Relaxed point defects in InN (F-43m)

Each is one defect in a periodic cell, named by the atoms that it adds and removes. Nearby atoms may have rearranged, and its site needn't be the most stable one. Unless it was free, the lattice is the bulk crystal's, which may come from another functional.

Sn in place of one In atom (In26N27Sn, charge +1), relaxed in r2SCAN:
54
Lattice="-7.4985 0 7.4985 0 7.4985 7.4985 -7.4985 7.4985 0" pbc="T T T"
In -2.508 2.51 0.014
In -4.989 4.99 0.014
Sn -7.498 7.499 0.002
In -2.509 0.018 2.509
In -4.997 2.501 2.501
In -0.015 2.511 2.508
In -7.483 4.991 2.508
In -2.499 4.999 2.5
In -4.988 7.483 2.508
N -3.748 3.75 3.752
N -6.25 6.252 3.752
N -8.745 8.747 3.752
In -4.989 0.017 4.989
In -7.483 2.51 4.989
In -2.499 2.501 4.998
In -9.993 5.005 5.001
In -4.997 5 4.999
In -0.015 4.991 4.989
In -7.498 7.499 5.005
In -2.507 7.484 4.989
In -5.003 9.994 5.001
N -6.252 3.75 6.253
N -8.748 6.249 6.25
N -3.749 6.254 6.253
N -11.247 8.746 6.253
N -6.248 8.75 6.25
N -8.744 11.248 6.253
In -4.989 2.51 7.482
In -7.498 5.007 7.497
In -2.508 4.991 7.482
In -9.991 7.499 7.498
In -5.005 7.5 7.497
In -7.498 9.993 7.498
N -8.745 3.751 8.746
N -6.248 6.25 8.749
N -11.246 6.251 8.747
N -13.787 8.709 8.712
N -8.747 8.749 8.749
N -3.75 8.748 8.746
N -6.25 11.248 8.748
N -8.708 13.789 8.712
N -11.247 11.249 8.752
In -5.002 5.004 9.991
In -7.498 7.5 9.99
In -9.994 9.995 9.992
N -8.744 6.253 11.249
N -6.252 8.747 11.249
N -11.247 8.752 11.249
N -13.743 11.249 11.249
N -8.751 11.249 11.249
N -11.248 13.746 11.249
N -11.247 11.249 13.746
N -8.708 8.709 13.791
N -13.786 13.788 13.79

Sn in place of one In atom (In26N27Sn, atomic moments summing to 0.7 μB), relaxed in HSE06:
54
Lattice="-7.4985 0 7.4985 0 7.4985 7.4985 -7.4985 7.4985 0" pbc="T T T"
In -2.507 2.508 0.014
In -4.991 4.992 0.014
Sn -7.498 7.499 0.002
In -2.508 0.016 2.507
In -4.997 2.501 2.499
In -0.014 2.509 2.507
In -7.484 4.992 2.507
In -4.99 7.485 2.506
N -3.748 3.751 3.751
N -6.25 6.252 3.751
N -8.745 8.747 3.751
In -4.99 0.017 4.99
In -7.483 2.509 4.99
In -2.499 2.501 4.997
In -9.994 5.004 5.001
In -4.997 5 4.997
In -0.015 4.992 4.99
In -7.499 7.5 5.003
In -2.506 7.484 4.99
In -5.002 9.995 5.001
N -6.25 3.75 6.252
N -8.748 6.25 6.251
N -3.749 6.253 6.253
N -11.247 8.747 6.253
N -6.249 8.749 6.251
N -8.746 11.248 6.252
In -4.99 2.509 7.483
In -7.497 5.005 7.497
In -2.507 4.992 7.483
In -9.992 7.5 7.497
In -5.004 7.499 7.497
In -7.499 9.994 7.497
N -8.745 3.751 8.747
N -6.248 6.25 8.75
N -11.246 6.251 8.747
N -13.788 8.708 8.71
N -3.749 8.748 8.747
N -6.25 11.248 8.748
N -8.707 13.79 8.71
N -8.747 8.749 8.75
N -11.247 11.249 8.752
In -9.997 4.999 9.997
In -5.001 5.003 9.993
In -7.498 7.5 9.991
In -9.995 9.996 9.993
N -8.744 6.252 11.249
N -6.251 8.747 11.249
N -8.749 11.248 11.25
N -11.247 8.751 11.25
N -13.745 11.249 11.25
N -11.248 13.747 11.25
N -11.247 11.249 13.748
N -8.705 8.707 13.792
N -13.788 13.79 13.791
